Relaxed surfaces of PKNa2O4 (I-42m)

Miller indices refer to the conventional cell with roughly a = 5.5 Å, c = 7.0 Å. A slab's termination, or an adsorbate's site, needn't be the most stable one. Unless it was free, the lattice is the bulk crystal's, which may come from another functional.

A (101) slab (6 K, 12 Na, 24 O and 6 P atoms), relaxed in r2SCAN+rVV10:
48
Lattice="5.5698 0 0 0 8.9513 0 0 0 28.6406" pbc="T T F"
K 0.117 2.849 8.126
O 0.666 5.336 8.661
O 3.884 1.002 8.832
Na 5.405 8.224 8.806
Na 2.771 4.816 9.482
O 1.653 0.125 9.853
P 2.81 1.166 9.931
O 2.158 2.573 9.851
P 0.012 5.471 10.049
O 4.512 6.591 10.023
O 4.863 4.152 10.452
Na 0.041 2.041 10.921
O 1.113 5.781 11.104
Na 2.764 7.377 11.2
O 3.526 0.957 11.307
K 5.557 8.222 12.187
K 2.786 3.756 12.252
O 0.779 1.936 13.029
Na 5.557 4.865 12.974
O 3.788 6.323 13.118
Na 2.784 0.901 13.437
O 1.979 7.818 14.037
O 4.56 3.191 14.284
P 2.778 6.508 14.276
P 5.563 2.008 14.364
O 1.775 5.324 14.356
O 4.764 0.697 14.604
Na 5.569 7.614 15.203
O 1.003 2.192 15.523
O 3.564 6.579 15.611
Na 2.772 3.65 15.667
K 0.001 4.759 16.389
K 2.772 0.294 16.454
O 0.741 7.558 17.334
Na 5.549 1.138 17.441
O 3.898 2.734 17.537
Na 2.826 6.474 17.72
O 2.079 4.364 18.189
O 1.727 1.925 18.618
P 2.797 3.044 18.591
P 0.025 7.349 18.71
O 4.943 5.942 18.79
O 4.438 8.391 18.788
Na 5.556 3.699 19.159
Na 2.621 0.291 19.835
O 1.099 7.513 19.809
O 3.451 3.179 19.98
K 2.902 5.666 20.515

A (101) slab (3 K, 6 Na, 12 O and 3 P atoms), relaxed in r2SCAN+rVV10 with the first 8 atoms held:
24
Lattice="5.2713 0 0 2.3288 4.7291 0 0 0 27.7145" pbc="T T F"
K 0.614 0.382 12.14
O 5.516 4.495 13.066
Na 3.249 2.022 13.23
O 5.301 2.235 14.161
P 5.885 3.662 14.32
O 2.152 3.556 14.48
Na 0.921 0.573 15.41
O 5.301 4.361 15.574
K 5.356 3.008 7.782
O 2.734 2.417 8.416
Na 2.714 4.491 9.297
O 2.512 0.249 9.737
P 3.066 1.695 9.749
O 4.612 1.617 9.923
O 2.48 2.548 10.912
Na 5.55 3.315 11.194
K 3.544 2.292 16.683
O 0.865 1.694 17.274
Na 6.065 3.845 18.205
P 1.154 0.996 18.636
O 2.982 4.262 18.592
O 2.681 0.966 18.859
O 5.751 1.862 19.715
Na 3.632 2.576 20.015

A (100) slab (4 K, 8 Na, 16 O and 4 P atoms), relaxed in r2SCAN+rVV10 with the first 12 atoms held:
32
Lattice="5.5698 0 0 0 7.0074 0 0 0 25.7202" pbc="T T F"
K 2.785 0 11.468
Na 0 1.752 11.468
P 2.785 3.504 11.468
Na 0 5.256 11.468
O 1.882 2.624 12.37
O 3.688 4.383 12.37
O 4.667 0.88 13.35
O 0.903 6.128 13.35
P 0 0 14.253
Na 2.785 1.752 14.253
K 0 3.504 14.253
Na 2.785 5.256 14.253
O 4.908 1.101 7.853
O 0.662 5.907 7.853
K 0 3.504 8.648
P 0 0 8.685
Na 2.965 1.464 8.774
Na 2.604 5.543 8.774
O 1.078 0.656 9.623
O 4.492 6.352 9.623
O 3.696 2.639 10.555
O 1.874 4.369 10.555
O 0.911 0.865 15.165
O 4.658 6.143 15.165
O 3.862 2.848 16.097
O 1.707 4.16 16.097
Na 0.18 2.039 16.947
Na 5.389 4.968 16.947
P 2.785 3.504 17.035
K 2.785 0 17.073
O 2.123 2.403 17.867
O 3.447 4.604 17.867
